Relaxed structures from a DFT study of SiCl2OCH(CH2N(CH3)2)(CH3) adsorbed on Ni-terminated δ-Ni2Si(100) (axes b < a < c)

They can include metastable forms and reference structures, such as a clean host or a free molecule. Learned potentials proposed many of the starting structures, and made any amorphous part.

A slab (C5Cl2H12NNi72OSi37), relaxed in rev-vdW-DF2 with the first 48 atoms held:
130
Lattice="13.1821 0 0 -5.6624 11.904 0 0 0 25" pbc="T T F"
Ni -0.02 1.707 6
Ni 10.021 3.691 6
Ni 6.881 5.675 6
Ni 3.74 7.659 6
Ni 0.599 9.643 6
Ni -2.542 11.627 6
Ni 4.464 1.849 6.646
Ni 1.323 3.833 6.646
Ni -1.818 5.817 6.646
Ni 8.223 7.801 6.646
Ni 5.083 9.785 6.646
Ni 1.942 11.769 6.646
Si 8.826 1.8 6.872
Si 5.686 3.784 6.872
Si 2.545 5.768 6.872
Si -0.596 7.752 6.872
Si -3.737 9.736 6.872
Si 6.305 11.72 6.872
Si 2.235 1.8 7.232
Si -0.905 3.784 7.232
Si 9.136 5.768 7.232
Si 5.995 7.752 7.232
Si 2.854 9.736 7.232
Si -0.286 11.72 7.232
Ni 11.055 1.849 7.459
Ni 7.914 3.833 7.459
Ni 4.773 5.817 7.459
Ni 1.632 7.801 7.459
Ni -1.508 9.785 7.459
Ni -4.649 11.769 7.459
Ni 6.571 1.707 8.104
Ni 3.43 3.691 8.104
Ni 0.289 5.675 8.104
Ni -2.851 7.659 8.104
Ni 7.19 9.643 8.104
Ni 4.049 11.627 8.104
Ni 3.47 0.277 8.508
Ni 0.33 2.261 8.508
Ni 10.371 4.245 8.508
Ni 7.23 6.229 8.508
Ni 4.09 8.213 8.508
Ni 0.949 10.197 8.508
Ni 12.169 0.135 9.154
Ni 9.028 2.119 9.154
Ni 5.887 4.103 9.154
Ni 2.747 6.087 9.154
Ni -0.394 8.071 9.154
Ni -3.535 10.055 9.154
Si 4.671 2.158 9.328
Si 1.525 4.151 9.321
Si -1.624 6.139 9.308
Si 7.814 0.183 9.367
Si 8.419 8.125 9.351
Si 5.283 10.11 9.366
Si 1.818 8.095 9.748
Si 1.188 0.145 9.792
Si 11.233 2.132 9.789
Si 8.096 4.112 9.787
Si 4.954 6.098 9.782
Si -1.328 10.073 9.785
Ni 5.567 0.096 9.927
Ni 2.419 2.092 9.905
Ni -0.716 4.088 9.894
Ni 9.315 6.061 9.914
Ni 6.174 8.043 9.925
Ni 3.038 10.025 9.947
Ni 10.04 0.242 10.542
Ni 6.904 2.212 10.532
Ni -2.547 8.189 10.524
Ni 7.512 10.162 10.542
Ni 3.76 4.174 10.578
Ni 0.638 6.232 10.598
Ni 0.008 1.762 11.046
Ni 6.921 5.721 11.039
Ni 3.717 7.693 11.027
Ni -2.513 11.691 11.04
Ni 10.064 3.746 11.05
Ni 0.639 9.616 11.057
Ni -1.819 5.797 11.529
Ni 4.444 1.826 11.555
Ni 1.296 3.815 11.557
Ni 8.217 7.78 11.586
Ni 5.059 9.744 11.593
Ni 1.92 11.718 11.597
Si 2.499 5.668 12.085
Si -0.631 7.71 12.092
Si 2.232 1.809 12.225
Ni 11.03 1.816 12.223
Si 5.639 3.708 12.2
Si -0.918 3.767 12.209
Ni 7.907 3.791 12.213
Si 9.138 5.747 12.243
Ni 4.766 5.807 12.197
Si 5.998 7.743 12.244
Ni -1.545 9.774 12.202
Ni -4.669 11.749 12.217
Si 8.772 1.696 12.323
Si -3.799 9.659 12.321
Si 2.835 9.688 12.293
Si 6.249 11.634 12.307
Si -0.296 11.697 12.255
Ni 1.636 7.732 12.448
Ni 6.536 1.669 12.883
Ni -2.846 7.614 12.868
Ni 7.161 9.603 12.915
Ni 4.021 11.566 12.907
Ni 3.423 3.686 13.002
Ni 0.243 5.645 12.99
H 4.125 6.228 14.151
Si 1.439 7.297 14.609
H 3.822 1.485 15.014
H 5.346 2.42 15.004
N 3.567 3.593 15.05
H 1.745 2.527 15.208
Cl -0.302 6.059 15.213
C 3.927 6.163 15.252
C 4.327 2.368 15.424
H 1.582 4.297 15.373
H 5.349 4.612 15.484
O 2.554 6.45 15.497
C 2.2 3.435 15.623
H 4.576 8.193 15.582
C 4.276 4.746 15.695
Cl 1.026 9.022 15.726
H 5.874 6.986 15.75
C 4.811 7.185 15.953
H 4.39 2.282 16.524
H 2.265 3.343 16.723
H 4.129 4.664 16.791
H 4.64 7.166 17.04

A slab (C5Cl2H12NNi72OSi37), relaxed in rev-vdW-DF2 with the first 48 atoms held:
130
Lattice="13.1821 0 0 -5.6624 11.904 0 0 0 25" pbc="T T F"
Ni -0.02 1.707 6
Ni 10.021 3.691 6
Ni 6.881 5.675 6
Ni 3.74 7.659 6
Ni 0.599 9.643 6
Ni -2.542 11.627 6
Ni 4.464 1.849 6.646
Ni 1.323 3.833 6.646
Ni -1.818 5.817 6.646
Ni 8.223 7.801 6.646
Ni 5.083 9.785 6.646
Ni 1.942 11.769 6.646
Si 8.826 1.8 6.872
Si 5.686 3.784 6.872
Si 2.545 5.768 6.872
Si -0.596 7.752 6.872
Si -3.737 9.736 6.872
Si 6.305 11.72 6.872
Si 2.235 1.8 7.232
Si -0.905 3.784 7.232
Si 9.136 5.768 7.232
Si 5.995 7.752 7.232
Si 2.854 9.736 7.232
Si -0.286 11.72 7.232
Ni 11.055 1.849 7.459
Ni 7.914 3.833 7.459
Ni 4.773 5.817 7.459
Ni 1.632 7.801 7.459
Ni -1.508 9.785 7.459
Ni -4.649 11.769 7.459
Ni 6.571 1.707 8.104
Ni 3.43 3.691 8.104
Ni 0.289 5.675 8.104
Ni -2.851 7.659 8.104
Ni 7.19 9.643 8.104
Ni 4.049 11.627 8.104
Ni 3.47 0.277 8.508
Ni 0.33 2.261 8.508
Ni 10.371 4.245 8.508
Ni 7.23 6.229 8.508
Ni 4.09 8.213 8.508
Ni 0.949 10.197 8.508
Ni 12.169 0.135 9.154
Ni 9.028 2.119 9.154
Ni 5.887 4.103 9.154
Ni 2.747 6.087 9.154
Ni -0.394 8.071 9.154
Ni -3.535 10.055 9.154
Si 7.805 0.181 9.318
Si 4.662 2.17 9.349
Si 1.534 4.152 9.345
Si -1.617 6.144 9.331
Si 5.29 10.098 9.347
Si 8.424 8.129 9.356
Si 8.094 4.146 9.731
Si 1.194 0.144 9.788
Si 11.238 2.145 9.76
Si 4.957 6.093 9.801
Si 1.807 8.069 9.796
Si -1.325 10.07 9.789
Ni 5.57 0.119 9.92
Ni 2.416 2.083 9.922
Ni -0.718 4.081 9.893
Ni 9.314 6.07 9.912
Ni 6.177 8.033 9.931
Ni 3.043 10.029 9.916
Ni 3.754 4.201 10.532
Ni -2.532 8.172 10.529
Ni 7.52 10.15 10.529
Ni 10.089 0.255 10.594
Ni 6.906 2.33 10.577
Ni 0.602 6.161 10.615
Ni -0.036 1.734 11.036
Ni 9.977 3.723 10.998
Ni 3.778 7.722 11.043
Ni 0.627 9.673 11.047
Ni -2.499 11.668 11.044
Ni 6.921 5.616 11.097
Ni -1.849 5.774 11.549
Ni 1.925 11.712 11.542
Ni 4.461 1.82 11.579
Ni 1.297 3.785 11.566
Ni 8.181 7.764 11.584
Ni 5.056 9.787 11.586
Si 8.761 1.725 11.964
Si 2.231 1.767 12.246
Si -0.937 3.775 12.183
Si 9.116 5.745 12.218
Ni 4.73 5.785 12.219
Ni 1.627 7.764 12.22
Ni -1.532 9.725 12.214
Ni -4.658 11.726 12.205
Si -0.304 11.674 12.247
Si 6.262 11.662 12.23
Ni 11.009 1.862 12.333
Si 5.655 3.704 12.277
Si 2.459 5.658 12.299
Si -0.637 7.634 12.262
Si 5.962 7.736 12.26
Si -3.796 9.637 12.316
Si 2.853 9.73 12.259
Ni 7.939 3.786 12.55
Ni 6.563 1.615 12.872
Ni 3.409 3.634 12.887
Ni -2.879 7.6 12.876
Ni 7.149 9.61 12.889
Ni 0.233 5.58 13.047
Ni 3.997 11.631 13.001
H 0.056 2.738 14.185
Si 10.547 2.165 14.429
Cl 8.833 3.446 14.864
H -2.033 5.116 15.088
N 0.074 5.453 15.102
H -1.531 6.829 15.166
Cl 9.816 0.313 15.332
C -0.128 2.841 15.27
H 0.702 7.474 15.264
H 2.018 6.275 15.381
O 11.629 2.802 15.513
C -1.31 5.811 15.519
H 0.12 0.725 15.611
H 1.57 4.065 15.563
C 0.487 4.158 15.739
C 0.982 6.493 15.667
H 1.619 1.662 15.797
C 0.535 1.672 15.986
H -1.391 5.78 16.622
H 0.325 4.258 16.831
H 0.897 6.51 16.77
H 0.358 1.727 17.071

A slab (C5Cl2H12NNi72OSi37), relaxed in rev-vdW-DF2 with the first 48 atoms held:
130
Lattice="13.1821 0 0 -5.6624 11.904 0 0 0 25" pbc="T T F"
Ni -0.02 1.707 6
Ni 10.021 3.691 6
Ni 6.881 5.675 6
Ni 3.74 7.659 6
Ni 0.599 9.643 6
Ni -2.542 11.627 6
Ni 4.464 1.849 6.646
Ni 1.323 3.833 6.646
Ni -1.818 5.817 6.646
Ni 8.223 7.801 6.646
Ni 5.083 9.785 6.646
Ni 1.942 11.769 6.646
Si 8.826 1.8 6.872
Si 5.686 3.784 6.872
Si 2.545 5.768 6.872
Si -0.596 7.752 6.872
Si -3.737 9.736 6.872
Si 6.305 11.72 6.872
Si 2.235 1.8 7.232
Si -0.905 3.784 7.232
Si 9.136 5.768 7.232
Si 5.995 7.752 7.232
Si 2.854 9.736 7.232
Si -0.286 11.72 7.232
Ni 11.055 1.849 7.459
Ni 7.914 3.833 7.459
Ni 4.773 5.817 7.459
Ni 1.632 7.801 7.459
Ni -1.508 9.785 7.459
Ni -4.649 11.769 7.459
Ni 6.571 1.707 8.104
Ni 3.43 3.691 8.104
Ni 0.289 5.675 8.104
Ni -2.851 7.659 8.104
Ni 7.19 9.643 8.104
Ni 4.049 11.627 8.104
Ni 3.47 0.277 8.508
Ni 0.33 2.261 8.508
Ni 10.371 4.245 8.508
Ni 7.23 6.229 8.508
Ni 4.09 8.213 8.508
Ni 0.949 10.197 8.508
Ni 12.169 0.135 9.154
Ni 9.028 2.119 9.154
Ni 5.887 4.103 9.154
Ni 2.747 6.087 9.154
Ni -0.394 8.071 9.154
Ni -3.535 10.055 9.154
Si 7.806 0.184 9.337
Si 4.664 2.166 9.347
Si 1.53 4.152 9.335
Si -1.618 6.143 9.339
Si 5.288 10.104 9.338
Si 8.426 8.123 9.354
Si 1.197 0.145 9.786
Si 11.236 2.141 9.76
Si 8.081 4.127 9.78
Si 4.947 6.1 9.79
Si 1.807 8.074 9.794
Si -1.327 10.061 9.791
Ni 5.562 0.102 9.922
Ni 2.419 2.084 9.916
Ni -0.72 4.079 9.9
Ni 9.315 6.062 9.915
Ni 6.178 8.044 9.921
Ni 3.046 10.035 9.919
Ni 6.881 2.235 10.528
Ni 3.756 4.201 10.53
Ni -2.53 8.17 10.534
Ni 7.526 10.152 10.528
Ni 10.076 0.282 10.616
Ni 0.602 6.166 10.613
Ni -0.04 1.732 11.036
Ni 10.037 3.721 11.007
Ni 6.898 5.736 11.047
Ni 3.777 7.728 11.043
Ni 0.64 9.686 11.044
Ni -2.5 11.661 11.044
Ni 4.454 1.814 11.579
Ni 1.296 3.786 11.551
Ni -1.839 5.785 11.561
Ni 8.204 7.784 11.587
Ni 5.064 9.789 11.572
Ni 1.943 11.724 11.569
Si 8.773 1.726 12.099
Si 2.227 1.769 12.234
Si -0.934 3.773 12.198
Ni 7.883 3.813 12.207
Ni 4.73 5.792 12.214
Si 9.126 5.751 12.237
Ni 1.628 7.771 12.218
Ni -1.514 9.728 12.215
Ni -4.656 11.73 12.205
Si 6.269 11.67 12.195
Si 5.62 3.704 12.286
Si 2.463 5.665 12.27
Si -0.631 7.632 12.289
Si 5.972 7.748 12.252
Si -3.779 9.65 12.321
Si 2.864 9.731 12.262
Si -0.287 11.687 12.255
Ni 11.021 1.862 12.396
Ni 6.564 1.655 12.872
Ni 3.392 3.639 12.884
Ni -2.873 7.609 12.892
Ni 7.156 9.621 12.886
Ni 0.254 5.573 13.046
Ni 4.032 11.608 13.024
H 0.208 2.687 14.124
Si 10.7 2.054 14.555
H -1.927 4.95 15.118
N 0.165 5.384 15.094
C 0.095 2.756 15.22
H -1.499 6.678 15.244
Cl 10.132 0.072 15.33
Cl 9.061 3.17 15.278
H 2.075 6.293 15.345
H 0.7 7.429 15.286
H 0.486 0.652 15.493
H 1.747 4.061 15.456
H 1.941 1.669 15.605
O 11.886 2.632 15.562
C -1.223 5.66 15.556
C 0.668 4.096 15.682
C 1.036 6.454 15.66
C 0.873 1.613 15.862
H -1.275 5.586 16.658
H 0.553 4.168 16.782
H 0.978 6.442 16.765
H 0.764 1.637 16.957

A slab (C5Cl2H12NNi72OSi37), relaxed in rev-vdW-DF2 with the first 48 atoms held:
130
Lattice="13.1821 0 0 -5.6624 11.904 0 0 0 25" pbc="T T F"
Ni -0.02 1.707 6
Ni 10.021 3.691 6
Ni 6.881 5.675 6
Ni 3.74 7.659 6
Ni 0.599 9.643 6
Ni -2.542 11.627 6
Ni 4.464 1.849 6.646
Ni 1.323 3.833 6.646
Ni -1.818 5.817 6.646
Ni 8.223 7.801 6.646
Ni 5.083 9.785 6.646
Ni 1.942 11.769 6.646
Si 8.826 1.8 6.872
Si 5.686 3.784 6.872
Si 2.545 5.768 6.872
Si -0.596 7.752 6.872
Si -3.737 9.736 6.872
Si 6.305 11.72 6.872
Si 2.235 1.8 7.232
Si -0.905 3.784 7.232
Si 9.136 5.768 7.232
Si 5.995 7.752 7.232
Si 2.854 9.736 7.232
Si -0.286 11.72 7.232
Ni 11.055 1.849 7.459
Ni 7.914 3.833 7.459
Ni 4.773 5.817 7.459
Ni 1.632 7.801 7.459
Ni -1.508 9.785 7.459
Ni -4.649 11.769 7.459
Ni 6.571 1.707 8.104
Ni 3.43 3.691 8.104
Ni 0.289 5.675 8.104
Ni -2.851 7.659 8.104
Ni 7.19 9.643 8.104
Ni 4.049 11.627 8.104
Ni 3.47 0.277 8.508
Ni 0.33 2.261 8.508
Ni 10.371 4.245 8.508
Ni 7.23 6.229 8.508
Ni 4.09 8.213 8.508
Ni 0.949 10.197 8.508
Ni 12.169 0.135 9.154
Ni 9.028 2.119 9.154
Ni 5.887 4.103 9.154
Ni 2.747 6.087 9.154
Ni -0.394 8.071 9.154
Ni -3.535 10.055 9.154
Si 4.671 2.158 9.326
Si 1.525 4.152 9.324
Si -1.623 6.14 9.317
Si 7.814 0.181 9.366
Si 8.417 8.125 9.356
Si 5.284 10.109 9.368
Si 1.186 0.145 9.791
Si 11.233 2.133 9.789
Si 8.1 4.114 9.783
Si 4.954 6.098 9.78
Si 1.818 8.094 9.755
Si -1.331 10.074 9.782
Ni 5.566 0.097 9.928
Ni 2.419 2.092 9.898
Ni -0.715 4.088 9.899
Ni 9.317 6.062 9.918
Ni 6.173 8.042 9.935
Ni 3.039 10.024 9.947
Ni 10.04 0.244 10.543
Ni 6.909 2.212 10.528
Ni -2.548 8.189 10.524
Ni 7.511 10.161 10.543
Ni 3.755 4.179 10.577
Ni 0.639 6.227 10.602
Ni 0.01 1.768 11.045
Ni 10.069 3.749 11.049
Ni 6.924 5.723 11.037
Ni 3.724 7.691 11.03
Ni 0.631 9.633 11.042
Ni -2.517 11.688 11.038
Ni -1.814 5.795 11.542
Ni 4.44 1.819 11.553
Ni 1.307 3.818 11.562
Ni 8.212 7.781 11.592
Ni 5.057 9.746 11.596
Ni 1.919 11.721 11.598
Si 5.646 3.711 12.131
Si 2.509 5.673 12.113
Si -0.636 7.707 12.095
Si 2.232 1.809 12.211
Ni 11.034 1.821 12.222
Si -0.907 3.772 12.217
Ni 7.912 3.793 12.204
Si 9.14 5.75 12.248
Ni 4.772 5.805 12.201
Ni -1.547 9.774 12.2
Ni -4.673 11.751 12.216
Si 8.773 1.699 12.319
Si 5.99 7.744 12.263
Si -3.802 9.662 12.32
Si 2.833 9.695 12.293
Si 6.247 11.637 12.307
Si -0.297 11.697 12.262
Ni 1.627 7.747 12.41
Ni 6.53 1.674 12.874
Ni -2.849 7.618 12.87
Ni 7.159 9.606 12.918
Ni 4.02 11.571 12.909
Ni 3.442 3.679 13.003
Ni 0.265 5.643 12.999
H 4.02 6.088 14.323
Si 1.406 7.527 14.585
H 5.386 2.353 15.008
H 3.217 1.481 15.074
N 3.648 3.558 15.067
H 5.707 4.104 15.083
Cl -0.129 6.016 15.241
H 1.79 2.545 15.272
C 3.708 6.133 15.396
C 2.844 2.399 15.545
C 5.057 3.306 15.456
O 2.684 7.123 15.549
H 2.043 4.782 15.581
Cl 0.643 9.197 15.571
C 3.12 4.762 15.782
H 5.203 7.599 15.889
H 5.741 5.925 16.155
C 4.884 6.606 16.235
H 2.928 2.306 16.644
H 5.143 3.235 16.556
H 3.251 4.602 16.871
H 4.589 6.683 17.293
